Relaxed structures: P63/mmc Zr2InN(0001) on I4/mcm Ba3SiO5(110)

12 cells of Zr2InN(0001) on 2 of Ba3SiO5(110), with [1-210] along [1-10]; the film is strained by +4.0% and −1.2% in the plane and −1.1% along its normal. The learned potential PET-MAD placed the film on the substrate, for up to three pairs of terminations. DFT then relaxed up to 6 Å on each side of the interface, with the rest of the substrate held and the rest of the film rigid, and the same atoms of each slab alone.

The interface (48 Ba, 24 In, 24 N, 80 O, 16 Si and 48 Zr atoms), relaxed in r2SCAN+rVV10:
240
Lattice="6.912 7.5763 0 -8.3043 7.5763 0 0 0 48" pbc="T T F"
Ba 1.722 1.895 6.627
Ba 1.026 9.471 6.627
O -1.09 4.481 7.043
O -3.746 6.892 7.042
O 3.862 6.892 7.042
O -1.787 12.057 7.043
O -0.35 2.069 8.167
Si -0.288 3.734 8.216
O 1.365 3.944 8.18
Ba -3.605 4.388 8.18
Ba 4.003 4.388 8.18
Ba -1.248 6.976 8.174
Ba 6.361 6.976 8.174
O -6.216 7.418 8.166
O 1.393 7.418 8.166
Si -4.562 7.63 8.211
Si 3.046 7.63 8.211
O -4.501 9.295 8.172
O 3.107 9.295 8.172
O -1.046 9.645 8.167
Si -0.984 11.31 8.216
O 0.669 11.521 8.18
O -0.94 4.319 9.62
O -3.919 7.037 9.617
O 3.689 7.037 9.617
O -1.636 11.895 9.62
Ba 1.728 1.893 10.184
Ba 1.032 9.469 10.184
Ba -2.076 1.896 10.803
O -4.109 3.836 10.765
O 3.5 3.836 10.765
Ba -6.228 5.682 10.8
Ba 1.38 5.682 10.8
O -0.741 7.53 10.763
O 6.867 7.53 10.763
Ba -2.773 9.473 10.803
Ba -2.425 5.685 11.516
Ba 5.183 5.685 11.516
O 0.379 3.125 12.106
O -5.227 8.239 12.106
O 2.381 8.239 12.106
O -0.318 10.701 12.106
Ba 0.472 0.517 13.42
Ba 2.985 3.271 13.42
O -1.96 3.481 13.42
Si -0.348 3.788 13.42
O -0.189 5.422 13.42
O -4.659 5.943 13.42
O 2.949 5.943 13.42
Si -4.5 7.576 13.42
Si 3.108 7.576 13.42
O -2.888 7.884 13.42
O 4.72 7.884 13.42
Ba -0.225 8.093 13.42
Ba 2.288 10.847 13.42
O -2.656 11.057 13.42
Si -1.044 11.364 13.42
O -0.886 12.998 13.42
O 0.379 3.125 14.734
O -5.227 8.239 14.734
O 2.381 8.239 14.734
O -0.318 10.701 14.734
Ba -2.424 5.682 15.284
Ba 5.184 5.682 15.284
O 0 0 15.984
Ba -2.076 1.894 15.984
O -4.152 3.788 15.984
O 3.456 3.788 15.984
Ba -6.228 5.682 15.984
Ba 1.38 5.682 15.984
O -0.696 7.576 15.984
Ba -2.772 9.47 15.984
Ba 1.728 1.894 16.683
Ba 1.032 9.47 16.683
O -1.075 4.451 17.234
O -3.773 6.913 17.234
O 3.835 6.913 17.234
O -1.771 12.027 17.234
O -0.507 2.155 18.548
Si -0.348 3.788 18.548
O 1.264 4.096 18.548
Ba -3.681 4.305 18.548
Ba 3.928 4.305 18.548
Ba -1.168 7.059 18.548
Ba 6.441 7.059 18.548
O -6.112 7.269 18.548
O 1.496 7.269 18.548
Si -4.5 7.576 18.548
Si 3.108 7.576 18.548
O -4.342 9.21 18.548
O 3.266 9.21 18.548
O -1.203 9.731 18.548
Si -1.044 11.364 18.548
O 0.568 11.672 18.548
O -1.075 4.451 19.861
O -3.773 6.913 19.861
O 3.835 6.913 19.861
O -1.771 12.027 19.861
Ba 1.728 1.894 20.412
Ba 1.032 9.47 20.412
Ba -2.081 1.902 21.142
Ba 1.365 5.689 21.08
Ba -2.779 9.485 21.081
Ba 0.674 13.263 21.142
O 0.032 0.061 21.192
O 3.401 3.771 21.16
O -0.683 7.632 21.16
O 2.702 11.326 21.192
Ba -2.468 5.676 21.835
Ba 5.186 5.727 21.837
O 0.355 3.2 22.348
O 2.41 8.137 22.339
O -5.126 8.219 22.337
O -0.393 10.718 22.348
Ba 2.905 3.244 23.605
O -2.023 3.538 23.612
Si -0.411 3.871 23.639
O -0.278 5.516 23.628
Ba -0.205 8.175 23.607
O -2.758 11.135 23.626
Si -1.133 11.418 23.639
O -0.949 13.054 23.614
O -4.593 5.917 23.681
O 2.987 5.867 23.73
Si 3.132 7.51 23.676
Si -4.433 7.557 23.673
O 4.751 7.819 23.686
O -2.811 7.852 23.724
Ba 0.517 0.601 23.831
Ba 2.209 10.794 23.826
O -5.172 8.232 24.947
O 2.39 8.187 24.946
O 0.292 3.264 24.962
O -0.465 10.773 24.962
Ba -2.462 5.613 25.784
Ba -3.051 13.3 25.791
Ba -6.234 5.71 26.031
Ba 1.269 5.777 26.028
Ba 4.801 9.474 26.031
Ba -2.885 9.567 26.027
O -4.05 3.948 26.573
O 6.765 7.465 26.572
O -0.015 6.947 27.936
O -4.146 10.761 27.935
Zr -4.108 3.797 28.668
Zr -1.386 15.12 28.666
Zr 0.443 8.741 29.08
Zr -5.89 10.14 29.081
Zr -0.9 3.138 29.204
Zr -1.749 6.341 29.174
Zr -5.038 6.911 29.208
Zr 3.735 8.189 29.211
Zr -0.434 11.99 29.206
Zr -3.702 12.541 29.176
Zr 1.341 5.712 29.274
Zr -2.792 9.522 29.272
N 0.493 1.87 30.306
N -2.758 2.53 30.318
N -3.669 5.658 30.348
N -6.909 6.319 30.318
N 5.108 6.939 30.349
N 0.957 10.717 30.306
N 2.779 4.369 30.393
N -0.456 5.039 30.404
N 1.848 7.607 30.375
N -1.323 8.213 30.392
N -4.632 8.843 30.375
N -2.287 11.373 30.405
Zr -1.312 1.219 31.528
Zr -2.322 4.39 31.533
Zr -5.472 5 31.528
Zr -6.479 8.186 31.511
Zr 2.334 9.506 31.512
Zr -1.811 13.291 31.534
Zr 0.942 3.77 31.587
Zr 3.241 6.303 31.591
Zr 0.021 6.942 31.636
Zr -3.206 7.575 31.59
Zr -0.894 10.096 31.587
Zr -4.137 10.723 31.636
In -0.864 3.116 34.02
In -4.092 3.747 34.02
In 1.44 5.641 34.02
In -1.788 6.273 34.02
In -5.016 6.904 34.02
In -8.244 7.535 34.02
In 3.744 8.167 34.02
In 0.516 8.798 34.02
In -2.712 9.43 34.02
In -5.94 10.061 34.02
In -0.408 11.955 34.02
In -3.636 12.586 34.02
Zr -1.354 1.25 36.468
Zr 0.95 3.775 36.468
Zr -2.278 4.407 36.468
Zr -5.506 5.038 36.468
Zr 3.254 6.301 36.468
Zr 0.026 6.932 36.468
Zr -3.203 7.563 36.468
Zr -6.431 8.195 36.468
Zr 2.33 9.457 36.468
Zr -0.898 10.089 36.468
Zr -4.127 10.72 36.468
Zr -1.823 13.245 36.468
N 0.492 1.88 37.714
N -2.737 2.511 37.714
N 2.796 4.405 37.714
N -0.433 5.037 37.714
N -3.661 5.668 37.714
N -6.889 6.299 37.714
N 5.099 6.931 37.714
N 1.871 7.562 37.714
N -1.357 8.193 37.714
N -4.585 8.825 37.714
N 0.947 10.719 37.714
N -2.281 11.35 37.714
Zr -0.894 3.142 38.917
Zr -4.122 3.773 38.917
Zr 1.41 5.668 38.917
Zr -1.818 6.299 38.917
Zr -5.046 6.93 38.917
Zr -8.274 7.562 38.917
Zr 3.714 8.193 38.917
Zr 0.486 8.824 38.917
Zr -2.742 9.456 38.917
Zr -5.97 10.087 38.917
Zr -0.438 11.981 38.917
Zr -3.666 12.612 38.917
In -1.376 1.264 41.392
In 0.928 3.79 41.392
In -2.3 4.421 41.392
In -5.528 5.052 41.392
In 3.232 6.315 41.392
In 0.004 6.946 41.392
In -3.224 7.578 41.392
In -6.452 8.209 41.392
In 2.308 9.472 41.392
In -0.92 10.103 41.392
In -4.148 10.735 41.392
In -1.844 13.26 41.392

The strained slab of P63/mmc Zr2InN(0001) alone (24 In, 24 N and 48 Zr atoms), relaxed in r2SCAN+rVV10:
96
Lattice="6.912 7.5763 0 -8.3043 7.5763 0 0 0 25.6" pbc="T T F"
Zr -0.008 0.021 6.692
Zr 2.296 2.546 6.692
Zr -0.932 3.178 6.692
Zr -4.16 3.809 6.692
Zr 4.6 5.072 6.692
Zr 1.372 5.703 6.692
Zr -1.856 6.334 6.692
Zr -5.084 6.966 6.692
Zr 3.676 8.228 6.692
Zr 0.448 8.86 6.692
Zr -2.78 9.491 6.692
Zr -0.476 12.017 6.692
N 0.444 1.922 7.919
N -2.784 2.553 7.919
N 2.748 4.447 7.919
N -0.48 5.079 7.919
N -3.708 5.71 7.919
N -6.936 6.341 7.919
N 5.052 6.973 7.919
N 1.824 7.604 7.919
N -1.404 8.235 7.919
N -4.632 8.867 7.919
N 0.9 10.761 7.919
N -2.328 11.392 7.919
Zr -1.395 1.285 9.114
Zr 0.91 3.811 9.114
Zr -2.319 4.442 9.114
Zr -5.547 5.074 9.114
Zr 3.213 6.336 9.114
Zr -0.015 6.968 9.114
Zr -3.243 7.599 9.114
Zr -6.471 8.23 9.114
Zr 2.289 9.493 9.114
Zr -0.939 10.124 9.114
Zr -4.167 10.756 9.114
Zr -1.863 13.281 9.114
In -0.909 3.156 11.568
In -4.137 3.787 11.568
In 1.395 5.681 11.568
In -1.833 6.313 11.568
In -5.061 6.944 11.568
In -8.289 7.575 11.568
In 3.699 8.207 11.568
In 0.471 8.838 11.568
In -2.757 9.469 11.568
In -5.985 10.101 11.568
In -0.453 11.995 11.568
In -3.681 12.626 11.568
Zr -1.399 1.29 14.016
Zr 0.905 3.815 14.016
Zr -2.323 4.446 14.016
Zr -5.551 5.078 14.016
Zr 3.209 6.34 14.016
Zr -0.019 6.972 14.016
Zr -3.247 7.603 14.016
Zr -6.475 8.234 14.016
Zr 2.285 9.497 14.016
Zr -0.943 10.129 14.016
Zr -4.171 10.76 14.016
Zr -1.867 13.285 14.016
N 0.447 1.919 15.262
N -2.781 2.551 15.262
N 2.751 4.445 15.262
N -0.477 5.076 15.262
N -3.705 5.708 15.262
N -6.934 6.339 15.262
N 5.055 6.97 15.262
N 1.827 7.602 15.262
N -1.402 8.233 15.262
N -4.63 8.864 15.262
N 0.903 10.758 15.262
N -2.326 11.39 15.262
Zr -0.015 0.025 16.465
Zr 2.289 2.551 16.465
Zr -0.939 3.182 16.465
Zr -4.167 3.813 16.465
Zr 4.594 5.076 16.465
Zr 1.365 5.707 16.465
Zr -1.863 6.339 16.465
Zr -5.091 6.97 16.465
Zr 3.669 8.233 16.465
Zr 0.441 8.864 16.465
Zr -2.787 9.495 16.465
Zr -0.483 12.021 16.465
In -1.421 1.304 18.94
In 0.883 3.829 18.94
In -2.345 4.461 18.94
In -5.573 5.092 18.94
In 3.187 6.355 18.94
In -0.041 6.986 18.94
In -3.269 7.617 18.94
In -6.497 8.249 18.94
In 2.263 9.512 18.94
In -0.965 10.143 18.94
In -4.193 10.774 18.94
In -1.889 13.3 18.94

The interface (48 Ba, 24 In, 24 N, 80 O, 16 Si and 48 Zr atoms), relaxed in r2SCAN+rVV10:
240
Lattice="6.912 7.5763 0 -8.3043 7.5763 0 0 0 50.4" pbc="T T F"
O -0.023 0.604 7.349
O -0.719 8.18 7.349
Ba -2.713 9.319 7.528
Ba 4.895 9.319 7.528
Ba -6.537 9.359 7.956
Ba 1.071 9.359 7.956
O -1.323 4.064 8.544
O -3.795 7.181 8.498
O 3.814 7.181 8.498
O -2.019 11.64 8.544
Ba -1.053 6.837 9.614
Ba -1.75 14.413 9.614
O 1.196 3.895 9.672
O 0.5 11.471 9.672
Si -0.419 3.6 9.82
Si -1.115 11.176 9.82
Ba -3.816 4.44 9.868
Ba 3.792 4.44 9.868
O -6.109 7.402 9.921
O 1.499 7.402 9.921
Si -4.495 7.687 9.871
Si 3.113 7.687 9.871
O -4.372 9.338 9.924
O 3.236 9.338 9.924
O -0.514 1.96 9.973
O -1.21 9.537 9.973
O -1.045 4.377 11.129
O -3.74 6.948 11.121
O 3.868 6.948 11.121
O -1.741 11.953 11.129
Ba 1.687 1.885 11.717
Ba 0.991 9.461 11.717
O -4.192 3.888 12.331
O 3.416 3.888 12.331
Ba -2.747 9.42 12.35
Ba 4.861 9.42 12.35
Ba 1.328 5.705 12.437
O -0.691 7.499 12.417
Ba 0.632 13.281 12.437
O -1.387 15.075 12.417
Ba -2.424 5.682 13.107
Ba 5.184 5.682 13.107
O 0.379 3.125 13.658
O -5.227 8.239 13.658
O 2.381 8.239 13.658
O -0.318 10.701 13.658
Ba 0.472 0.517 14.971
Ba 2.985 3.271 14.971
O -1.96 3.481 14.971
Si -0.348 3.788 14.971
O -0.189 5.422 14.971
O -4.659 5.943 14.971
O 2.949 5.943 14.971
Si -4.5 7.576 14.971
Si 3.108 7.576 14.971
O -2.888 7.884 14.971
O 4.72 7.884 14.971
Ba -0.225 8.093 14.971
Ba 2.288 10.847 14.971
O -2.656 11.057 14.971
Si -1.044 11.364 14.971
O -0.886 12.998 14.971
O 0.379 3.125 16.285
O -5.227 8.239 16.285
O 2.381 8.239 16.285
O -0.318 10.701 16.285
Ba -2.424 5.682 16.836
Ba 5.184 5.682 16.836
O 0 0 17.535
Ba -2.076 1.894 17.535
O -4.152 3.788 17.535
O 3.456 3.788 17.535
Ba -6.228 5.682 17.535
Ba 1.38 5.682 17.535
O -0.696 7.576 17.535
Ba -2.772 9.47 17.535
Ba 1.728 1.894 18.235
Ba 1.032 9.47 18.235
O -1.075 4.451 18.785
O -3.773 6.913 18.785
O 3.835 6.913 18.785
O -1.771 12.027 18.785
O -0.507 2.155 20.099
Si -0.348 3.788 20.099
O 1.264 4.096 20.099
Ba -3.681 4.305 20.099
Ba 3.928 4.305 20.099
Ba -1.168 7.059 20.099
Ba 6.441 7.059 20.099
O -6.112 7.269 20.099
O 1.496 7.269 20.099
Si -4.5 7.576 20.099
Si 3.108 7.576 20.099
O -4.342 9.21 20.099
O 3.266 9.21 20.099
O -1.203 9.731 20.099
Si -1.044 11.364 20.099
O 0.568 11.672 20.099
O -1.075 4.451 21.413
O -3.773 6.913 21.413
O 3.835 6.913 21.413
O -1.771 12.027 21.413
Ba 1.728 1.894 21.963
Ba 1.032 9.47 21.963
Ba -2.07 1.89 22.605
Ba -2.764 9.468 22.612
Ba -6.215 5.693 22.708
Ba 1.385 5.693 22.718
O 2.799 11.247 22.735
O -0.017 0.102 22.756
O -0.716 7.687 22.759
O -4.819 11.265 22.751
Ba -2.406 5.681 23.392
Ba -3.108 13.262 23.383
O 2.464 8.049 23.84
O -5.165 8.089 23.849
O -0.352 10.927 23.839
O 0.359 3.325 23.864
Si -0.275 3.968 25.24
O -4.597 5.73 25.204
Si -4.556 7.392 25.209
Si 3.06 7.4 25.229
Si -0.971 11.547 25.229
O -1.876 3.605 25.318
O -0.264 5.629 25.302
O 3.04 5.735 25.285
O -2.954 7.726 25.323
O 4.662 7.743 25.338
Ba -5.147 10.585 25.296
Ba 2.47 10.575 25.284
O -2.568 11.168 25.318
O -0.977 13.21 25.329
Ba 0.292 0.792 25.355
Ba -0.422 8.367 25.369
O 0.667 3.396 26.428
O -5.505 7.928 26.408
O 2.098 7.975 26.397
O -0.007 10.973 26.397
Ba -2.447 5.614 27.218
Ba -3.113 13.231 27.158
Ba -6.17 5.661 27.506
Ba 1.371 5.696 27.522
O -4.041 5.339 29.397
O 2.41 4.094 29.472
Zr 0.648 3.416 30.583
Zr -2.674 4.043 30.65
Zr -3.602 7.112 30.628
Zr 5.206 8.412 30.645
Zr 1.972 8.977 30.635
Zr -1.257 9.696 30.619
Zr -4.528 10.373 30.586
Zr 2.916 5.831 30.707
Zr -0.343 6.553 30.748
Zr -6.816 7.793 30.727
Zr 1.126 12.215 30.707
Zr -2.112 12.867 30.733
N -1.262 2.735 31.849
N -3.09 9.083 31.836
N 1.049 5.233 31.904
N -2.206 5.885 31.883
N -5.386 6.543 31.902
N 3.366 7.822 31.881
N 0.14 8.459 31.864
N -6.306 9.724 31.851
N 2.451 10.937 31.869
N -0.795 11.553 31.895
N -4.032 12.169 31.894
N -1.724 14.764 31.901
Zr 0.139 1.507 33.08
Zr 2.433 3.989 33.131
Zr -0.792 4.609 33.084
Zr -4.003 5.28 33.134
Zr 4.749 6.532 33.097
Zr 1.521 7.163 33.1
Zr -1.723 7.802 33.073
Zr -4.916 8.447 33.079
Zr 3.828 9.69 33.08
Zr 0.604 10.307 33.081
Zr -2.636 10.933 33.08
Zr -0.32 13.469 33.109
In 0.632 3.345 35.547
In -2.597 3.976 35.547
In 2.936 5.87 35.547
In -0.293 6.501 35.547
In -3.521 7.133 35.547
In -6.749 7.764 35.547
In 5.24 8.395 35.547
In 2.011 9.027 35.547
In -1.217 9.658 35.547
In -4.445 10.29 35.547
In 1.087 12.184 35.547
In -2.141 12.815 35.547
Zr 0.141 1.478 37.995
Zr 2.445 4.004 37.995
Zr -0.783 4.635 37.995
Zr -4.011 5.266 37.995
Zr 4.749 6.529 37.995
Zr 1.521 7.16 37.995
Zr -1.707 7.792 37.995
Zr -4.935 8.423 37.995
Zr 3.825 9.686 37.995
Zr 0.597 10.317 37.995
Zr -2.631 10.949 37.995
Zr -0.327 13.474 37.995
N -1.241 2.74 39.241
N 1.063 5.265 39.241
N -2.165 5.896 39.241
N -5.393 6.528 39.241
N 3.367 7.79 39.241
N 0.139 8.422 39.241
N -3.089 9.053 39.241
N -6.317 9.684 39.241
N 2.443 10.947 39.241
N -0.785 11.579 39.241
N -4.013 12.21 39.241
N -1.71 14.735 39.241
Zr 0.602 3.371 40.444
Zr -2.627 4.002 40.444
Zr 2.906 5.896 40.444
Zr -0.322 6.527 40.444
Zr -3.551 7.159 40.444
Zr -6.779 7.79 40.444
Zr 5.21 8.421 40.444
Zr 1.981 9.053 40.444
Zr -1.247 9.684 40.444
Zr -4.475 10.316 40.444
Zr 1.057 12.21 40.444
Zr -2.171 12.841 40.444
In 0.119 1.493 42.919
In 2.423 4.018 42.919
In -0.805 4.649 42.919
In -4.033 5.281 42.919
In 4.727 6.544 42.919
In 1.499 7.175 42.919
In -1.729 7.806 42.919
In -4.957 8.438 42.919
In 3.803 9.7 42.919
In 0.575 10.332 42.919
In -2.653 10.963 42.919
In -0.349 13.489 42.919

The interface (48 Ba, 24 In, 24 N, 80 O, 16 Si and 48 Zr atoms), relaxed in r2SCAN+rVV10:
240
Lattice="6.912 7.5763 0 -8.3043 7.5763 0 0 0 48" pbc="T T F"
O -8.14 7.744 6.999
O -0.532 7.744 6.999
O -5.008 11.184 6.998
O 2.6 11.184 6.998
Ba -2.076 1.893 7.158
Ba -6.226 5.68 7.159
Ba 1.382 5.68 7.159
Ba -2.772 9.469 7.158
Ba 1.726 1.891 7.689
Ba 1.03 9.468 7.689
O -0.79 4.181 7.992
O -4.065 7.176 7.991
O 3.543 7.176 7.991
O -1.486 11.758 7.992
Ba -3.648 4.34 9.381
Ba 3.96 4.34 9.381
Ba -1.199 7.023 9.382
Ba -1.895 14.599 9.382
Si -0.29 3.731 9.48
Si -4.56 7.63 9.48
Si 3.048 7.63 9.48
Si -0.986 11.307 9.48
O -0.483 2.106 9.594
O 1.308 4.08 9.592
O -6.159 7.285 9.595
O 1.449 7.285 9.595
O -4.359 9.253 9.595
O 3.249 9.253 9.595
O -1.179 9.682 9.594
O 0.612 11.657 9.592
O -1.129 4.493 10.653
O -3.724 6.863 10.651
O 3.884 6.863 10.651
O -1.825 12.069 10.653
Ba 1.728 1.894 11.374
Ba 1.032 9.471 11.374
O 0 0 12.037
Ba -2.076 1.894 12.037
O -4.152 3.788 12.037
O 3.456 3.788 12.037
Ba -6.228 5.682 12.037
Ba 1.38 5.682 12.037
O -0.696 7.576 12.037
Ba -2.772 9.47 12.037
Ba -2.424 5.682 12.736
Ba 5.184 5.682 12.736
O 0.379 3.125 13.287
O -5.227 8.239 13.287
O 2.381 8.239 13.287
O -0.318 10.701 13.287
Ba 0.472 0.517 14.6
Ba 2.985 3.271 14.6
O -1.96 3.481 14.6
Si -0.348 3.788 14.6
O -0.189 5.422 14.6
O -4.659 5.943 14.6
O 2.949 5.943 14.6
Si -4.5 7.576 14.6
Si 3.108 7.576 14.6
O -2.888 7.884 14.6
O 4.72 7.884 14.6
Ba -0.225 8.093 14.6
Ba 2.288 10.847 14.6
O -2.656 11.057 14.6
Si -1.044 11.364 14.6
O -0.886 12.998 14.6
O 0.379 3.125 15.914
O -5.227 8.239 15.914
O 2.381 8.239 15.914
O -0.318 10.701 15.914
Ba -2.424 5.682 16.465
Ba 5.184 5.682 16.465
O 0 0 17.164
Ba -2.076 1.894 17.164
O -4.152 3.788 17.164
O 3.456 3.788 17.164
Ba -6.228 5.682 17.164
Ba 1.38 5.682 17.164
O -0.696 7.576 17.164
Ba -2.772 9.47 17.164
Ba 1.728 1.894 17.864
Ba 1.032 9.47 17.864
O -1.075 4.451 18.415
O -3.773 6.913 18.415
O 3.835 6.913 18.415
O -1.771 12.027 18.415
O -0.507 2.155 19.728
Si -0.348 3.788 19.728
O 1.264 4.096 19.728
Ba -3.681 4.305 19.728
Ba 3.928 4.305 19.728
Ba -1.168 7.059 19.728
Ba 6.441 7.059 19.728
O -6.112 7.269 19.728
O 1.496 7.269 19.728
Si -4.5 7.576 19.728
Si 3.108 7.576 19.728
O -4.342 9.21 19.728
O 3.266 9.21 19.728
O -1.203 9.731 19.728
Si -1.044 11.364 19.728
O 0.568 11.672 19.728
O -1.075 4.451 21.042
O -3.773 6.913 21.042
O 3.835 6.913 21.042
O -1.771 12.027 21.042
Ba 1.708 1.884 21.611
Ba 1.048 9.528 21.764
Ba 4.811 9.38 22.075
O -0.033 0.148 22.17
Ba -2.793 9.477 22.218
Ba -6.274 5.734 22.325
O -3.951 3.62 22.357
O 3.363 3.697 22.375
O -0.735 7.704 22.388
Ba 1.339 5.679 22.604
Ba -2.372 5.695 22.942
Ba 5.151 5.697 22.88
O -5.737 8.203 23.786
O 1.991 8.335 23.946
O 0.161 10.831 24.154
O 4.617 7.973 24.326
O -4.572 5.816 24.386
O -1.009 13.262 24.393
O -3.227 8.053 24.532
O -2.456 11.088 24.476
O 2.967 5.952 24.643
O 0.676 3.235 24.663
Si -4.718 7.398 24.758
Si 3.117 7.568 24.838
Si -0.997 11.712 24.885
O -0.359 5.618 25.022
Ba -5.013 10.611 24.992
Ba 0.248 0.667 25.091
Ba -0.467 8.369 25.065
Ba 2.603 10.763 25.175
Si -0.11 4.17 25.734
O -1.565 3.581 26.244
Ba 5.055 5.694 26.27
O -5.178 7.503 26.337
Ba -2.667 6.109 26.351
O 3.048 8.049 26.406
O -0.933 11.792 26.526
O 0.647 4.194 27.269
Zr -5.452 7.2 28.443
Zr -1.327 3.341 28.512
Zr 3.269 8.337 28.467
Zr -0.783 12.125 28.544
Zr 0.99 5.85 28.743
Zr 1.885 2.778 28.769
Zr 6.521 7.762 28.926
Zr 0.056 9.015 28.882
Zr -3.155 9.682 28.866
Zr 2.385 11.581 28.926
Zr 4.234 5.246 29.008
Zr -2.238 6.571 29.031
N 0.046 2.145 29.966
N 2.334 4.612 30.011
N -0.812 5.185 29.999
N 1.47 7.782 29.996
N -5.03 9.038 29.96
N 3.781 10.292 29.966
N 0.521 10.942 30.036
N -0.378 14.07 30.008
N -4.133 5.893 30.076
N 4.668 7.187 30.069
N -1.77 8.453 30.11
N -2.654 11.536 30.078
Zr 0.518 3.96 31.205
Zr -2.656 4.595 31.242
Zr 2.833 6.534 31.215
Zr -3.673 7.78 31.232
Zr -6.817 8.409 31.183
Zr 5.122 9.062 31.173
Zr 1.959 9.637 31.202
Zr -1.286 10.316 31.248
Zr 0.977 12.852 31.195
Zr -2.205 13.426 31.247
Zr -0.375 7.132 31.26
Zr -4.582 10.918 31.254
In 1.957 2.686 33.678
In -1.271 3.317 33.678
In 4.261 5.212 33.678
In 1.033 5.843 33.678
In -2.195 6.474 33.678
In -5.423 7.106 33.678
In 6.565 7.737 33.678
In 3.337 8.368 33.678
In 0.109 9 33.678
In -3.12 9.631 33.678
In 2.413 11.525 33.678
In -0.816 12.156 33.678
Zr 0.542 3.977 36.126
Zr -2.686 4.608 36.126
Zr 2.846 6.502 36.126
Zr -0.382 7.133 36.126
Zr -3.61 7.765 36.126
Zr -6.838 8.396 36.126
Zr 5.15 9.027 36.126
Zr 1.922 9.659 36.126
Zr -1.306 10.29 36.126
Zr -4.534 10.921 36.126
Zr 0.998 12.816 36.126
Zr -2.23 13.447 36.126
N 0.084 2.081 37.371
N 2.388 4.607 37.371
N -0.84 5.238 37.371
N -4.068 5.869 37.371
N 4.692 7.132 37.371
N 1.464 7.763 37.371
N -1.764 8.395 37.371
N -4.992 9.026 37.371
N 3.768 10.289 37.371
N 0.54 10.92 37.371
N -2.688 11.552 37.371
N -0.384 14.077 37.371
Zr 1.927 2.712 38.574
Zr -1.301 3.344 38.574
Zr 4.231 5.238 38.574
Zr 1.003 5.869 38.574
Zr -2.225 6.5 38.574
Zr -5.453 7.132 38.574
Zr 6.535 7.763 38.574
Zr 3.307 8.394 38.574
Zr 0.079 9.026 38.574
Zr -3.149 9.657 38.574
Zr 2.383 11.551 38.574
Zr -0.845 12.182 38.574
In 0.521 3.991 41.05
In -2.708 4.622 41.05
In 2.825 6.517 41.05
In -0.404 7.148 41.05
In -3.632 7.779 41.05
In -6.86 8.411 41.05
In 5.129 9.042 41.05
In 1.901 9.673 41.05
In -1.328 10.305 41.05
In -4.556 10.936 41.05
In 0.976 12.83 41.05
In -2.252 13.461 41.05
